Relaxed structures from a DFT study of interstitial Co at the coherent twin boundary on (111) in Si (Fd-3m)

They can include metastable forms and reference structures, such as a clean host or a free molecule. Learned potentials proposed many of the starting structures, and made any amorphous part.

A guest at one site (CoSi288, charge +1, net moment 2 μB), relaxed in r2SCAN:
289
Lattice="11.5496 -6.6682 0 0 13.3363 0 0 0 37.7546" pbc="T T T"
Si 5.767 -3.33 2.325
Si 9.626 -3.331 2.327
Si 0.005 -0.003 2.327
Si 3.852 0 2.335
Si 7.7 0 2.335
Si 1.935 3.338 2.325
Si 5.776 3.333 2.335
Si 9.626 3.323 2.325
Si 0.002 6.668 2.335
Si 3.851 6.668 2.335
Si 7.697 6.665 2.327
Si 1.926 10.001 2.335
Si 7.694 -4.442 3.094
Si 1.928 -1.113 3.119
Si 5.777 -1.111 3.121
Si 9.626 -1.111 3.119
Si 0.009 2.226 3.094
Si 3.852 2.222 3.121
Si 7.701 2.222 3.121
Si 9.626 5.548 3.094
Si 1.926 5.557 3.121
Si 5.775 5.555 3.119
Si 0.002 8.89 3.121
Si 3.851 8.89 3.121
Si 7.669 -4.428 5.446
Si 0.033 2.24 5.445
Si 9.626 5.519 5.446
Si 1.928 -1.113 5.476
Si 5.775 -1.111 5.48
Si 9.626 -1.11 5.476
Si 3.852 2.222 5.48
Si 7.7 2.22 5.479
Si 1.927 5.557 5.48
Si 5.774 5.555 5.476
Si 0.001 8.889 5.48
Si 3.849 8.89 5.479
Si 9.626 -5.557 6.103
Si 3.851 -2.224 6.266
Si 7.703 -2.219 6.266
Si 1.929 1.107 6.266
Si 5.776 1.111 6.268
Si 9.626 1.111 6.266
Si -0.001 4.449 6.266
Si 3.851 4.445 6.266
Si 7.696 4.444 6.266
Si 1.926 7.779 6.268
Si 5.773 7.775 6.266
Si 0.006 11.113 6.266
Si 9.625 -5.557 8.407
Si 3.844 -2.219 8.62
Si 7.695 -2.239 8.623
Si 1.915 1.122 8.623
Si 5.775 1.111 8.624
Si 9.625 1.102 8.62
Si 0.006 4.431 8.623
Si 3.858 4.448 8.62
Si 7.716 4.448 8.623
Si 11.536 4.446 8.623
Si 1.925 7.779 8.624
Si 5.784 7.79 8.623
Si 9.627 -3.352 9.415
Si 5.767 -3.33 9.417
Si 3.843 0.002 9.416
Si 7.702 -0.009 9.416
Si 11.548 -0.008 9.416
Si 1.934 3.338 9.417
Si 5.782 3.339 9.416
Si 9.625 3.323 9.417
Si 3.858 6.669 9.416
Si 7.714 6.677 9.415
Si 11.535 6.674 9.415
Si 1.92 10.007 9.416
Co 9.624 7.778 10.602
Si 11.537 -6.66 11.79
Si 9.624 -3.352 11.789
Si 5.767 -3.33 11.788
Si 3.844 0.001 11.789
Si 7.702 -0.008 11.789
Si 11.548 -0.009 11.789
Si 1.934 3.338 11.788
Si 5.781 3.339 11.789
Si 9.625 3.324 11.788
Si 3.859 6.67 11.789
Si 7.715 6.675 11.789
Si 1.919 10.007 11.789
Si 3.844 -2.22 12.585
Si 7.695 -2.237 12.581
Si 1.918 1.122 12.581
Si 5.776 1.11 12.581
Si 9.626 1.103 12.585
Si 0.005 4.43 12.582
Si 3.857 4.449 12.585
Si 7.715 4.446 12.581
Si 11.535 4.448 12.582
Si 1.925 7.779 12.581
Si 5.786 7.79 12.582
Si 9.625 -5.558 12.797
Si 3.851 -2.224 14.939
Si 7.702 -2.219 14.939
Si 11.548 -2.22 14.939
Si 1.928 1.106 14.939
Si 5.775 1.11 14.936
Si 9.625 1.111 14.939
Si 3.85 4.444 14.939
Si 7.696 4.444 14.939
Si 1.925 7.778 14.936
Si 5.772 7.775 14.939
Si 0.005 11.112 14.939
Si 9.625 -5.558 15.101
Si 1.928 -1.114 15.728
Si 5.774 -1.112 15.725
Si 9.625 -1.11 15.728
Si 3.852 2.222 15.725
Si 7.7 2.22 15.725
Si 1.926 5.557 15.725
Si 5.773 5.554 15.728
Si 0.001 8.888 15.725
Si 3.849 8.89 15.725
Si 7.668 -4.428 15.759
Si 0.032 2.24 15.759
Si 9.625 5.519 15.759
Si 7.694 -4.442 18.111
Si 1.927 -1.113 18.085
Si 5.776 -1.112 18.083
Si 9.626 -1.111 18.085
Si 0.008 2.226 18.11
Si 3.851 2.221 18.083
Si 7.7 2.221 18.083
Si 9.626 5.547 18.111
Si 1.926 5.556 18.083
Si 5.775 5.555 18.085
Si 0.002 8.89 18.083
Si 3.85 8.889 18.083
Si 5.767 -3.33 18.88
Si 9.626 -3.331 18.877
Si 0.005 -0.003 18.877
Si 3.851 -0.001 18.869
Si 7.7 -0.001 18.869
Si 1.935 3.338 18.88
Si 5.776 3.332 18.869
Si 9.626 3.323 18.88
Si 0.002 6.667 18.869
Si 3.85 6.667 18.869
Si 7.697 6.665 18.877
Si 1.926 10 18.869
Si 5.773 -3.333 21.234
Si 9.626 -3.334 21.233
Si 0.003 -0.002 21.233
Si 3.852 -0.001 21.227
Si 7.701 -0.001 21.227
Si 1.93 3.335 21.234
Si 5.776 3.332 21.227
Si 9.626 3.329 21.234
Si 0.002 6.667 21.227
Si 3.851 6.667 21.227
Si 7.7 6.666 21.233
Si 1.926 10.001 21.227
Si 9.626 -5.558 22.013
Si 3.848 -2.222 22.015
Si 7.7 -2.223 22.013
Si 1.928 1.11 22.013
Si 5.776 1.11 22.011
Si 9.626 1.107 22.015
Si 0.002 4.445 22.013
Si 3.854 4.446 22.014
Si 7.7 4.442 22.013
Si 1.926 7.778 22.011
Si 5.774 7.778 22.013
Si 0.002 11.111 22.013
Si 9.627 -5.558 24.369
Si 3.85 -2.223 24.37
Si 7.701 -2.223 24.37
Si 1.927 1.11 24.37
Si 5.777 1.11 24.368
Si 9.627 1.109 24.37
Si 0.002 4.445 24.37
Si 3.853 4.445 24.37
Si 7.701 4.444 24.37
Si 1.927 7.778 24.368
Si 5.776 7.778 24.37
Si 0.002 11.112 24.37
Si 7.701 -4.447 25.151
Si 1.926 -1.112 25.153
Si 5.776 -1.112 25.152
Si 9.626 -1.114 25.153
Si 0.002 2.222 25.151
Si 3.852 2.222 25.152
Si 7.701 2.221 25.152
Si 1.927 5.556 25.152
Si 5.777 5.556 25.153
Si 9.626 5.555 25.151
Si 0.002 8.889 25.152
Si 3.851 8.89 25.152
Si 7.702 -4.446 27.506
Si 1.927 -1.112 27.507
Si 5.777 -1.112 27.506
Si 9.627 -1.113 27.507
Si 0.003 2.222 27.506
Si 3.853 2.222 27.506
Si 7.702 2.221 27.506
Si 1.928 5.556 27.506
Si 5.778 5.556 27.507
Si 9.627 5.556 27.506
Si 0.002 8.889 27.506
Si 3.852 8.89 27.506
Si 5.777 -3.335 28.292
Si 9.627 -3.336 28.292
Si 0.002 -0.001 28.292
Si 3.852 -0.001 28.292
Si 7.702 -0.001 28.292
Si 1.927 3.333 28.292
Si 5.777 3.333 28.292
Si 9.627 3.333 28.292
Si 0.002 6.667 28.292
Si 3.852 6.667 28.292
Si 7.702 6.667 28.292
Si 1.927 10.001 28.292
Si 5.777 -3.335 30.667
Si 9.627 -3.336 30.667
Si 0.002 -0.001 30.667
Si 3.852 -0.001 30.667
Si 7.702 -0.001 30.667
Si 1.927 3.333 30.667
Si 5.777 3.333 30.667
Si 9.627 3.333 30.667
Si 0.002 6.667 30.667
Si 3.852 6.667 30.667
Si 7.702 6.667 30.667
Si 1.927 10.001 30.667
Si 7.702 -4.446 31.454
Si 1.927 -1.112 31.452
Si 5.777 -1.112 31.453
Si 9.627 -1.113 31.452
Si 0.003 2.222 31.454
Si 3.853 2.222 31.453
Si 7.702 2.221 31.453
Si 1.928 5.556 31.453
Si 5.778 5.556 31.452
Si 9.627 5.556 31.454
Si 0.002 8.89 31.453
Si 3.852 8.89 31.453
Si 7.701 -4.446 33.808
Si 1.926 -1.112 33.806
Si 5.776 -1.112 33.808
Si 9.627 -1.113 33.806
Si 0.002 2.222 33.808
Si 3.853 2.222 33.808
Si 7.702 2.221 33.808
Si 1.928 5.556 33.808
Si 5.778 5.556 33.806
Si 9.627 5.555 33.808
Si 0.002 8.889 33.808
Si 3.851 8.89 33.808
Si 9.627 -5.558 34.59
Si 3.851 -2.223 34.589
Si 7.702 -2.223 34.59
Si 1.928 1.111 34.59
Si 5.777 1.11 34.591
Si 9.627 1.109 34.589
Si 0.003 4.445 34.59
Si 3.853 4.445 34.589
Si 7.702 4.444 34.59
Si 1.927 7.779 34.591
Si 5.776 7.779 34.59
Si 0.003 11.112 34.59
Si 9.626 -5.558 36.946
Si 3.849 -2.222 36.945
Si 7.7 -2.222 36.946
Si 1.928 1.111 36.946
Si 5.777 1.111 36.948
Si 9.626 1.107 36.945
Si 0.003 4.446 36.946
Si 3.854 4.446 36.945
Si 7.701 4.443 36.946
Si 1.927 7.779 36.948
Si 5.775 7.779 36.946
Si 0.002 11.111 36.946
Si 5.773 -3.333 37.725
Si 9.627 -3.333 37.726
Si 0.003 -0.001 37.726
Si 3.852 -0.001 37.732
Si 7.701 -0.001 37.732
Si 1.93 3.335 37.725
Si 5.777 3.333 37.732
Si 9.627 3.33 37.725
Si 0.002 6.668 37.732
Si 3.851 6.668 37.732
Si 7.7 6.667 37.726
Si 1.927 10.001 37.732

A guest at one site (CoSi288, charge +1, net moment 2 μB), relaxed in r2SCAN:
289
Lattice="11.5496 -6.6682 0 0 13.3363 0 0 0 37.7546" pbc="T T T"
Si 7.703 -0.001 -0.004
Si 3.85 6.671 -0.004
Si 11.547 6.667 -0.004
Co 3.848 2.223 0.773
Si 5.774 -3.331 2.344
Si 9.625 -3.334 2.344
Si 3.849 -0.008 2.348
Si 7.709 -0.005 2.347
Si 1.916 3.339 2.348
Si 5.781 3.339 2.348
Si 9.622 3.334 2.344
Si 0.001 6.668 2.344
Si 3.849 6.681 2.347
Si 7.697 6.669 2.344
Si 11.538 6.663 2.347
Si 1.923 10.005 2.344
Si 11.545 -4.457 3.13
Si 7.699 -4.444 3.135
Si 5.786 -1.107 3.131
Si 9.632 -1.115 3.137
Si 7.702 2.211 3.13
Si 11.548 2.224 3.135
Si 1.933 5.567 3.131
Si 5.765 5.567 3.13
Si 9.615 5.553 3.137
Si 3.849 8.901 3.137
Si 1.911 12.229 3.13
Si 3.849 2.224 3.187
Si 7.697 -4.444 5.49
Si 11.546 -4.442 5.489
Si 1.924 -1.112 5.489
Si 5.771 -1.112 5.489
Si 9.622 -1.11 5.492
Si 3.846 2.224 5.538
Si 7.697 2.226 5.489
Si 11.547 2.224 5.49
Si 1.92 5.558 5.489
Si 5.774 5.558 5.488
Si 9.622 5.558 5.492
Si 3.847 8.892 5.492
Si 9.622 -5.555 6.274
Si 3.847 -2.222 6.276
Si 7.697 -2.222 6.274
Si 11.546 -2.221 6.276
Si 1.911 1.106 6.282
Si 5.783 1.107 6.282
Si 9.622 1.113 6.274
Si 7.698 4.447 6.276
Si 11.547 4.446 6.274
Si 3.847 4.459 6.282
Si 1.922 7.781 6.274
Si 5.772 7.781 6.274
Si 9.622 -5.554 8.63
Si 3.846 -2.221 8.631
Si 7.695 -2.221 8.63
Si 11.546 -2.221 8.631
Si 1.921 1.113 8.637
Si 5.772 1.113 8.637
Si 9.62 1.114 8.63
Si 3.846 4.448 8.637
Si 7.696 4.447 8.631
Si 11.547 4.447 8.63
Si 1.921 7.78 8.63
Si 5.772 7.78 8.63
Si 5.772 -3.333 9.417
Si 9.621 -3.332 9.418
Si 3.847 0.001 9.42
Si 7.698 0.001 9.42
Si 11.546 0.002 9.417
Si 1.921 3.337 9.42
Si 5.773 3.336 9.42
Si 9.622 3.336 9.417
Si 3.846 6.672 9.42
Si 7.697 6.67 9.417
Si 11.545 6.669 9.42
Si 1.922 10.003 9.417
Si 11.546 -6.667 11.796
Si 5.771 -3.333 11.794
Si 9.621 -3.332 11.794
Si 3.846 0.002 11.796
Si 7.697 0.002 11.796
Si 11.546 0.002 11.794
Si 1.921 3.336 11.796
Si 5.772 3.336 11.796
Si 9.621 3.336 11.794
Si 3.846 6.67 11.796
Si 7.696 6.67 11.794
Si 1.921 10.004 11.794
Si 9.621 -5.555 12.582
Si 3.846 -2.222 12.581
Si 7.696 -2.221 12.581
Si 11.545 -2.221 12.581
Si 1.921 1.113 12.582
Si 5.771 1.113 12.582
Si 9.621 1.113 12.581
Si 3.846 4.447 12.582
Si 7.697 4.447 12.581
Si 11.546 4.447 12.582
Si 1.921 7.781 12.582
Si 5.772 7.781 12.581
Si 9.622 -5.555 14.937
Si 3.847 -2.221 14.937
Si 7.697 -2.221 14.937
Si 11.547 -2.221 14.937
Si 1.922 1.113 14.937
Si 5.772 1.113 14.938
Si 9.622 1.113 14.937
Si 3.847 4.447 14.937
Si 7.697 4.447 14.937
Si 11.547 4.447 14.937
Si 1.922 7.781 14.937
Si 5.772 7.781 14.937
Si 7.697 -4.444 15.72
Si 11.547 -4.444 15.72
Si 1.922 -1.11 15.72
Si 5.772 -1.11 15.72
Si 9.622 -1.11 15.72
Si 3.847 2.224 15.72
Si 7.697 2.224 15.72
Si 11.547 2.224 15.72
Si 1.922 5.558 15.72
Si 5.772 5.558 15.72
Si 9.622 5.558 15.72
Si 3.847 8.892 15.72
Si 7.698 -4.444 18.077
Si 11.548 -4.444 18.077
Si 1.923 -1.11 18.077
Si 5.773 -1.11 18.077
Si 9.623 -1.11 18.077
Si 3.848 2.224 18.077
Si 7.698 2.224 18.077
Si 11.548 2.224 18.077
Si 1.923 5.558 18.077
Si 5.773 5.558 18.077
Si 9.623 5.558 18.077
Si 3.848 8.892 18.077
Si 11.548 -6.667 18.861
Si 5.773 -3.333 18.861
Si 9.623 -3.333 18.861
Si 3.848 0.001 18.861
Si 7.698 0.001 18.861
Si 11.548 0.001 18.861
Si 1.923 3.335 18.861
Si 5.773 3.335 18.861
Si 9.623 3.335 18.861
Si 3.848 6.669 18.861
Si 7.698 6.669 18.861
Si 1.923 10.003 18.861
Si 5.774 -3.334 21.218
Si 9.624 -3.334 21.218
Si -0.001 0 21.218
Si 3.849 0 21.218
Si 7.699 0 21.218
Si 1.924 3.334 21.218
Si 5.774 3.334 21.218
Si 9.624 3.334 21.218
Si 0 6.668 21.218
Si 3.849 6.669 21.218
Si 7.699 6.669 21.218
Si 1.924 10.003 21.218
Si 9.624 -5.557 22.002
Si 3.849 -2.223 22.002
Si 7.699 -2.223 22.002
Si 1.924 1.112 22.002
Si 5.774 1.111 22.002
Si 9.624 1.111 22.002
Si -0.001 4.446 22.002
Si 3.849 4.446 22.002
Si 7.699 4.446 22.002
Si 1.924 7.78 22.002
Si 5.774 7.78 22.002
Si -0.001 11.114 22.002
Si 9.625 -5.557 24.36
Si 3.851 -2.223 24.359
Si 7.701 -2.223 24.36
Si 1.926 1.111 24.359
Si 5.776 1.111 24.359
Si 9.626 1.111 24.36
Si 0.001 4.445 24.359
Si 3.851 4.445 24.359
Si 7.701 4.445 24.359
Si 1.926 7.78 24.36
Si 5.776 7.78 24.36
Si 0 11.113 24.36
Si 7.7 -4.446 25.143
Si 1.925 -1.112 25.142
Si 5.776 -1.112 25.142
Si 9.625 -1.112 25.143
Si 0 2.222 25.142
Si 3.85 2.222 25.142
Si 7.701 2.222 25.142
Si 1.925 5.556 25.142
Si 5.776 5.556 25.142
Si 9.625 5.556 25.143
Si 0.001 8.89 25.143
Si 3.85 8.891 25.143
Si 7.701 -4.446 27.499
Si 1.926 -1.112 27.497
Si 5.777 -1.112 27.497
Si 9.627 -1.112 27.499
Si 0.001 2.222 27.497
Si 3.852 2.222 27.497
Si 7.702 2.222 27.497
Si 1.926 5.557 27.497
Si 5.777 5.557 27.497
Si 9.626 5.556 27.499
Si 0.002 8.89 27.499
Si 3.852 8.891 27.499
Si 5.776 -3.334 28.286
Si 9.626 -3.335 28.286
Si 0.002 -0.001 28.284
Si 3.851 -0.001 28.283
Si 7.701 -0.001 28.284
Si 1.926 3.334 28.283
Si 5.777 3.334 28.283
Si 9.626 3.333 28.286
Si 0.002 6.667 28.286
Si 3.851 6.667 28.284
Si 7.701 6.667 28.286
Si 1.926 10.002 28.286
Si 5.777 -3.334 30.662
Si 9.626 -3.336 30.662
Si 0.001 -0.001 30.66
Si 3.851 -0.002 30.659
Si 7.701 -0.001 30.66
Si 1.925 3.334 30.659
Si 5.778 3.334 30.659
Si 9.626 3.332 30.663
Si 0.002 6.667 30.662
Si 3.851 6.667 30.66
Si 7.7 6.667 30.662
Si 1.926 10.002 30.662
Si 1.926 -1.11 31.449
Si 5.777 -1.11 31.449
Si 9.626 -1.112 31.447
Si 0.003 2.221 31.449
Si 3.852 2.222 31.439
Si 7.7 2.221 31.449
Si 1.928 5.555 31.449
Si 5.775 5.556 31.449
Si 9.626 5.556 31.447
Si 3.851 8.89 31.447
Si 7.701 -4.446 31.45
Si 0.002 8.89 31.45
Si 7.701 -4.446 33.805
Si 1.924 -1.111 33.805
Si 5.777 -1.111 33.805
Si 9.622 -1.11 33.801
Si 0.001 2.22 33.805
Si 3.851 2.222 33.792
Si 7.701 2.22 33.805
Si 1.927 5.557 33.805
Si 5.774 5.557 33.805
Si 9.629 5.558 33.801
Si 0.001 8.89 33.805
Si 3.851 8.886 33.801
Si 9.626 -5.557 34.59
Si 7.701 -2.223 34.59
Si 1.934 1.115 34.584
Si 5.768 1.116 34.584
Si 9.626 1.111 34.59
Si 0 4.446 34.578
Si 3.851 4.436 34.584
Si 7.702 4.446 34.578
Si 1.926 7.779 34.59
Si 5.776 7.779 34.59
Si 0.001 11.113 34.59
Si 3.851 11.112 34.578
Si 9.629 -5.554 36.946
Si 7.695 -2.22 36.946
Si 11.51 -2.2 36.932
Si 1.919 1.108 36.944
Si 5.781 1.107 36.944
Si 9.62 1.114 36.946
Si 3.849 4.453 36.944
Si 7.738 4.468 36.932
Si 1.925 7.774 36.946
Si 5.775 7.774 36.946
Si 0.004 11.116 36.946
Si 3.849 11.068 36.932
Si 9.614 -3.336 37.744
Si 3.85 -0.053 37.721
Si 11.546 0.01 37.744
Si 9.635 3.332 37.743
Si 1.879 3.361 37.721
Si 5.819 3.36 37.721
Si 7.703 6.679 37.743
Si 1.917 9.994 37.744
Si 5.782 9.995 37.743

A guest at one site (CoSi288, charge +1, net moment 2 μB), relaxed in r2SCAN:
289
Lattice="11.5496 -6.6682 0 0 13.3363 0 0 0 37.7546" pbc="T T T"
Si 9.59 -3.29 2.299
Si 3.959 -0.02 2.308
Si 7.693 0.005 2.338
Si 9.621 3.312 2.337
Si 1.909 3.377 2.302
Si 5.797 3.375 2.303
Si 0.009 6.666 2.336
Si 3.85 6.672 2.336
Si 7.716 6.669 2.337
Si 11.45 6.673 2.308
Si 1.92 9.996 2.31
Si 5.778 9.981 2.338
Co 1.926 1.112 2.737
Si 7.709 -4.451 3.132
Si 9.624 -1.09 3.132
Si 7.686 2.221 3.133
Si 5.781 5.578 3.133
Si 0.003 8.887 3.134
Si 3.844 8.893 3.134
Si 11.442 -4.426 3.162
Si 5.812 -1.155 3.171
Si 3.952 2.218 3.162
Si 9.605 5.515 3.167
Si 1.932 5.563 3.161
Si 1.944 12.182 3.168
Si 7.702 -4.447 5.49
Si 11.534 -4.444 5.517
Si 5.778 -1.118 5.52
Si 9.624 -1.112 5.49
Si 3.87 2.221 5.517
Si 7.701 2.222 5.491
Si 1.928 5.55 5.512
Si 5.781 5.556 5.49
Si 9.627 5.551 5.517
Si 0.004 8.883 5.491
Si 3.849 8.884 5.492
Si 1.929 12.207 5.522
Si 7.708 -2.229 6.288
Si 11.546 -2.219 6.29
Si 1.927 1.108 6.274
Si 5.79 1.106 6.298
Si 9.626 1.109 6.278
Si 3.859 4.448 6.288
Si 7.698 4.44 6.287
Si 11.548 4.43 6.293
Si 1.927 7.777 6.285
Si 5.778 7.777 6.278
Si 9.615 7.774 6.296
Si 3.859 11.098 6.297
Si 7.704 -2.227 8.642
Si 1.926 1.11 8.635
Si 5.781 1.107 8.649
Si 9.626 1.109 8.634
Si -0.001 4.444 8.643
Si 3.855 4.443 8.642
Si 7.7 4.441 8.641
Si 1.927 7.775 8.639
Si 5.776 7.777 8.634
Si 9.622 7.775 8.648
Si 0.002 11.107 8.646
Si 3.852 11.107 8.648
Si 9.627 -3.338 9.431
Si 3.851 -0.003 9.425
Si 7.706 -0.005 9.43
Si 1.927 3.333 9.424
Si 5.777 3.33 9.431
Si 9.625 3.33 9.428
Si 0 6.667 9.427
Si 3.853 6.667 9.426
Si 7.697 6.664 9.429
Si 1.927 9.996 9.432
Si 5.78 9.998 9.429
Si 0.002 13.333 9.425
Si 9.627 -3.337 11.805
Si 0.003 -0.002 11.801
Si 3.851 -0.002 11.801
Si 7.703 -0.003 11.804
Si 1.927 3.332 11.8
Si 5.777 3.332 11.805
Si 9.626 3.331 11.803
Si 0.001 6.667 11.802
Si 3.852 6.666 11.802
Si 7.7 6.665 11.804
Si 1.927 9.999 11.805
Si 5.778 9.999 11.804
Si 3.852 -2.225 12.588
Si 7.702 -2.225 12.59
Si 1.926 1.109 12.588
Si 5.776 1.108 12.588
Si 9.627 1.109 12.59
Si 0.002 4.444 12.588
Si 3.851 4.443 12.588
Si 7.701 4.443 12.59
Si 1.926 7.776 12.589
Si 5.776 7.777 12.59
Si 9.626 7.776 12.588
Si 0.001 11.111 12.588
Si 9.626 -5.559 14.943
Si 3.852 -2.224 14.943
Si 7.701 -2.224 14.944
Si 1.927 1.11 14.943
Si 5.776 1.109 14.943
Si 9.627 1.11 14.944
Si 0.002 4.444 14.943
Si 3.851 4.444 14.943
Si 7.702 4.444 14.944
Si 1.927 7.777 14.944
Si 5.776 7.778 14.944
Si 0.001 11.112 14.943
Si 7.701 -4.447 15.726
Si 1.926 -1.113 15.725
Si 5.776 -1.113 15.726
Si 9.627 -1.113 15.726
Si 0.001 2.221 15.725
Si 3.851 2.221 15.725
Si 7.701 2.221 15.726
Si 1.926 5.555 15.726
Si 5.776 5.555 15.726
Si 9.626 5.555 15.726
Si 0.002 8.89 15.726
Si 3.851 8.89 15.726
Si 7.701 -4.446 18.082
Si 1.927 -1.112 18.081
Si 5.776 -1.112 18.082
Si 9.626 -1.112 18.082
Si 0.002 2.222 18.081
Si 3.851 2.222 18.081
Si 7.701 2.222 18.082
Si 1.927 5.556 18.082
Si 5.776 5.556 18.082
Si 9.626 5.556 18.082
Si 0.002 8.89 18.082
Si 3.851 8.89 18.082
Si 5.776 -3.335 18.865
Si 9.626 -3.335 18.865
Si 0.002 -0.001 18.865
Si 3.851 -0.001 18.865
Si 7.701 -0.001 18.865
Si 1.926 3.333 18.865
Si 5.776 3.333 18.865
Si 9.626 3.333 18.865
Si 0.001 6.667 18.865
Si 3.851 6.667 18.865
Si 7.701 6.667 18.865
Si 1.926 10.002 18.865
Si 5.776 -3.334 21.221
Si 9.626 -3.334 21.221
Si 0.002 0 21.221
Si 3.851 0 21.221
Si 7.701 0 21.221
Si 1.926 3.334 21.221
Si 5.776 3.334 21.221
Si 9.626 3.334 21.221
Si 0.001 6.668 21.221
Si 3.851 6.668 21.221
Si 7.701 6.668 21.221
Si 1.926 10.002 21.221
Si 9.626 -5.557 22.004
Si 3.851 -2.223 22.004
Si 7.701 -2.223 22.004
Si 1.926 1.111 22.004
Si 5.776 1.111 22.004
Si 9.626 1.111 22.004
Si 0.001 4.445 22.004
Si 3.851 4.445 22.004
Si 7.701 4.445 22.004
Si 1.926 7.779 22.004
Si 5.776 7.779 22.004
Si 0.001 11.114 22.004
Si 9.626 -5.556 24.36
Si 3.851 -2.222 24.36
Si 7.701 -2.222 24.36
Si 1.926 1.112 24.361
Si 5.776 1.112 24.36
Si 9.626 1.112 24.361
Si 0.001 4.446 24.36
Si 3.851 4.446 24.36
Si 7.701 4.446 24.36
Si 1.926 7.78 24.36
Si 5.776 7.78 24.361
Si 0.001 11.114 24.36
Si 7.701 -4.445 25.142
Si 1.926 -1.111 25.142
Si 5.776 -1.11 25.142
Si 9.626 -1.111 25.142
Si 0.001 2.223 25.142
Si 3.851 2.224 25.142
Si 7.701 2.224 25.142
Si 1.926 5.558 25.142
Si 5.776 5.557 25.142
Si 9.626 5.558 25.142
Si 0.001 8.892 25.142
Si 3.851 8.892 25.142
Si 7.701 -4.444 27.497
Si 1.926 -1.11 27.497
Si 5.776 -1.109 27.496
Si 9.626 -1.11 27.497
Si 0.001 2.224 27.497
Si 3.851 2.224 27.497
Si 7.701 2.225 27.496
Si 1.926 5.558 27.497
Si 5.776 5.558 27.496
Si 9.626 5.559 27.496
Si 0.002 8.893 27.496
Si 3.851 8.893 27.496
Si 5.775 -3.332 28.281
Si 9.626 -3.333 28.284
Si 0.001 0.002 28.283
Si 3.85 0.002 28.283
Si 7.701 0.002 28.282
Si 1.926 3.336 28.283
Si 5.776 3.335 28.284
Si 9.626 3.336 28.281
Si 0.001 6.67 28.282
Si 3.851 6.67 28.282
Si 7.701 6.67 28.282
Si 1.926 10.004 28.284
Si 5.775 -3.332 30.656
Si 9.626 -3.332 30.66
Si 0.001 0.002 30.658
Si 3.85 0.003 30.658
Si 7.7 0.003 30.656
Si 1.926 3.337 30.658
Si 5.776 3.336 30.66
Si 9.626 3.336 30.656
Si 0 6.671 30.657
Si 3.851 6.671 30.656
Si 7.7 6.671 30.657
Si 1.926 10.004 30.66
Si 7.699 -4.442 31.443
Si 1.926 -1.109 31.446
Si 5.776 -1.109 31.441
Si 9.625 -1.108 31.443
Si 0.002 2.225 31.445
Si 3.85 2.225 31.446
Si 7.703 2.226 31.443
Si 1.926 5.561 31.441
Si 5.776 5.56 31.444
Si 9.626 5.559 31.441
Si 0 8.893 31.445
Si 3.852 8.892 31.445
Si 7.696 -4.441 33.796
Si 1.925 -1.111 33.802
Si 5.775 -1.108 33.794
Si 9.622 -1.107 33.797
Si 0.001 2.226 33.8
Si 3.85 2.226 33.801
Si 7.705 2.227 33.797
Si 1.925 5.563 33.794
Si 5.777 5.561 33.798
Si 9.624 5.56 33.794
Si -0.001 8.892 33.8
Si 3.852 8.891 33.799
Si 9.621 -5.552 34.573
Si 3.853 -2.222 34.579
Si 7.698 -2.219 34.58
Si 1.926 1.112 34.587
Si 5.78 1.116 34.574
Si 9.626 1.113 34.588
Si 7.702 4.449 34.581
Si 11.547 4.448 34.58
Si 0 4.452 34.574
Si 3.85 4.452 34.576
Si 1.926 7.783 34.582
Si 5.776 7.781 34.588
Si 3.856 -2.227 36.934
Si 7.694 -2.216 36.936
Si 11.544 -2.208 36.927
Si 1.925 1.114 36.95
Si 5.787 1.116 36.928
Si 9.624 1.113 36.947
Si 11.543 4.443 36.936
Si 3.854 4.46 36.931
Si 7.704 4.45 36.937
Si 1.925 7.782 36.939
Si 5.776 7.782 36.947
Si 9.612 7.785 36.926
Si 5.778 -3.333 37.735
Si 9.624 -3.328 37.705
Si 3.868 -0.001 37.708
Si 7.7 0.001 37.734
Si 5.774 3.34 37.708
Si 9.621 3.335 37.734
Si 1.923 3.351 37.703
Si 0.003 6.674 37.733
Si 3.849 6.675 37.733
Si 7.701 6.668 37.734
Si 11.532 6.67 37.708
Si 1.925 10.009 37.712
